Relaxed structures: Fm-3m LiF(100) on Cmc21 SrBi2Ta2O9(100)

4 cells of LiF(100) on 1 of SrBi2Ta2O9(100), with [01-1] along [001]; the film is strained by −1.4% and −1.6% in the plane and +1.2% along its normal. The learned potential PET-MAD placed the film on the substrate, for up to three pairs of terminations. DFT then relaxed up to 6 Å on each side of the interface, with the rest of the substrate held and the rest of the film rigid, and the same atoms of each slab alone.

The interface (8 Bi, 36 F, 36 Li, 36 O, 4 Sr and 8 Ta atoms), relaxed in r2SCAN+rVV10:
128
Lattice="5.518 0 0 0 5.5331 0 0 0 57.6" pbc="T T F"
O 1.394 0.342 7.202
O 4.155 5.213 7.202
Bi 5.297 0.95 8.312
Bi 2.537 4.596 8.3
O 2.872 0.779 9.613
O 0.115 4.758 9.613
Ta 2.834 1.353 11.414
O 4.294 2.709 11.352
O 1.533 2.82 11.358
Ta 0.074 4.178 11.413
O 1.445 0.042 11.872
O 4.205 5.49 11.873
Sr 0.034 1.392 13.49
O 2.891 1.611 13.49
O 0.132 3.922 13.49
Sr 2.792 4.141 13.49
O 1.41 0.084 15.203
O 4.169 5.449 15.203
Ta 2.833 1.373 15.591
O 4.364 2.648 15.591
O 1.605 2.885 15.591
Ta 0.073 4.16 15.591
O 2.911 1.032 17.44
O 0.152 4.501 17.44
Bi 5.305 1.216 18.434
Bi 2.546 4.317 18.434
O 4.055 2.712 19.646
O 1.296 2.821 19.646
O 1.296 0.055 19.711
O 4.055 5.478 19.711
Bi 2.546 1.55 20.923
Bi 5.305 3.983 20.923
O 0.152 1.734 21.917
O 2.911 3.799 21.917
O 1.605 0.118 23.766
Ta 0.073 1.393 23.766
Ta 2.833 4.14 23.766
O 4.364 5.415 23.766
O 4.169 2.682 24.154
O 1.41 2.851 24.154
O 0.132 1.156 25.867
Sr 2.792 1.375 25.867
Sr 0.034 4.158 25.867
O 2.891 4.378 25.867
O 4.21 2.728 27.502
O 1.432 2.81 27.505
Ta 0.082 1.406 27.949
Ta 2.84 4.121 27.949
O 1.522 0.047 27.995
O 4.292 5.485 27.994
O 2.857 3.584 29.737
O 0.091 1.937 29.787
Bi 0.083 3.903 30.694
Bi 2.843 2.006 31.372
O 1.429 3.269 32.103
O 4.266 3.259 32.107
F 2.843 1.572 33.729
Li 1.395 3.17 34.072
Li 4.288 3.169 34.075
F 0.085 1.695 34.308
F 0.083 4.538 34.318
Li 1.45 0.302 34.368
Li 4.235 0.301 34.368
F 2.843 4.477 34.357
F 1.485 0.36 36.306
F 4.2 0.36 36.306
Li 0.083 1.742 36.256
F 1.475 3.081 36.303
F 4.209 3.081 36.303
Li 0.082 4.463 36.285
Li 2.841 4.453 36.271
Li 2.841 1.741 36.444
Li 1.455 0.332 38.321
Li 4.226 0.332 38.321
F 0.083 1.72 38.324
F 2.842 1.721 38.345
Li 1.453 3.107 38.322
Li 4.228 3.108 38.322
F 0.083 4.487 38.309
F 2.842 4.485 38.321
F 1.462 0.337 40.334
F 4.221 0.337 40.334
Li 0.082 1.721 40.334
Li 2.841 1.721 40.334
F 1.462 3.104 40.334
F 4.221 3.104 40.334
Li 0.082 4.487 40.334
Li 2.841 4.487 40.334
Li 1.462 0.337 42.342
Li 4.221 0.337 42.342
F 0.082 1.721 42.342
F 2.841 1.721 42.342
Li 1.462 3.104 42.342
Li 4.221 3.104 42.342
F 0.082 4.487 42.342
F 2.841 4.487 42.342
F 1.462 0.337 44.35
F 4.221 0.337 44.35
Li 0.082 1.721 44.35
Li 2.841 1.721 44.35
F 1.462 3.104 44.35
F 4.221 3.104 44.35
Li 0.082 4.487 44.35
Li 2.841 4.487 44.35
Li 1.462 0.337 46.358
Li 4.221 0.337 46.358
F 0.082 1.721 46.358
F 2.841 1.721 46.358
Li 1.462 3.104 46.358
Li 4.221 3.104 46.358
F 0.082 4.487 46.358
F 2.841 4.487 46.358
F 1.464 0.337 48.37
F 4.223 0.337 48.37
Li 0.086 1.721 48.378
Li 2.845 1.721 48.378
F 1.464 3.103 48.37
F 4.223 3.103 48.37
Li 0.086 4.488 48.378
Li 2.845 4.488 48.378
Li 1.464 0.335 50.332
Li 4.223 0.335 50.332
Li 1.464 3.102 50.332
Li 4.223 3.102 50.332
F 0.087 1.72 50.414
F 2.846 1.72 50.414
F 0.087 4.487 50.414
F 2.846 4.487 50.414

The strained slab of Fm-3m LiF(100) alone (36 F and 36 Li atoms), relaxed in r2SCAN+rVV10:
72
Lattice="5.518 0 0 0 5.5331 0 0 0 30.24" pbc="T T F"
Li 1.46 0.337 7.12
Li 4.218 0.337 7.12
F 0.081 1.721 7.061
F 2.84 1.72 7.061
Li 1.46 3.103 7.121
Li 4.219 3.104 7.121
F 0.081 4.488 7.061
F 2.84 4.487 7.061
F 1.46 0.338 9.092
F 4.219 0.338 9.092
Li 0.079 1.72 9.08
Li 2.838 1.721 9.083
F 1.46 3.104 9.092
F 4.219 3.104 9.092
Li 0.08 4.488 9.081
Li 2.838 4.488 9.079
Li 1.458 0.338 11.102
Li 4.217 0.338 11.102
F 0.079 1.722 11.102
F 2.838 1.722 11.102
Li 1.458 3.105 11.102
Li 4.217 3.105 11.102
F 0.079 4.488 11.102
F 2.838 4.488 11.102
F 1.458 0.339 13.112
F 4.217 0.339 13.112
Li 0.078 1.722 13.112
Li 2.837 1.722 13.112
F 1.458 3.106 13.112
F 4.217 3.106 13.112
Li 0.078 4.489 13.112
Li 2.837 4.489 13.112
Li 1.458 0.339 15.12
Li 4.217 0.339 15.12
F 0.078 1.722 15.12
F 2.837 1.722 15.12
Li 1.458 3.106 15.12
Li 4.217 3.106 15.12
F 0.078 4.489 15.12
F 2.837 4.489 15.12
F 1.458 0.339 17.128
F 4.217 0.339 17.128
Li 0.078 1.722 17.128
Li 2.837 1.722 17.128
F 1.458 3.106 17.128
F 4.217 3.106 17.128
Li 0.078 4.489 17.128
Li 2.837 4.489 17.128
Li 1.458 0.339 19.136
Li 4.217 0.339 19.136
F 0.078 1.722 19.136
F 2.837 1.722 19.136
Li 1.458 3.106 19.136
Li 4.217 3.106 19.136
F 0.078 4.489 19.136
F 2.837 4.489 19.136
F 1.46 0.339 21.148
F 4.22 0.339 21.148
F 1.46 3.105 21.148
F 4.22 3.105 21.148
Li 0.082 1.723 21.156
Li 2.841 1.723 21.156
Li 0.082 4.49 21.156
Li 2.841 4.49 21.156
Li 1.46 0.337 23.11
Li 4.219 0.337 23.11
Li 1.46 3.104 23.11
Li 4.219 3.104 23.11
F 0.083 1.722 23.193
F 2.842 1.722 23.193
F 0.083 4.489 23.193
F 2.842 4.489 23.193
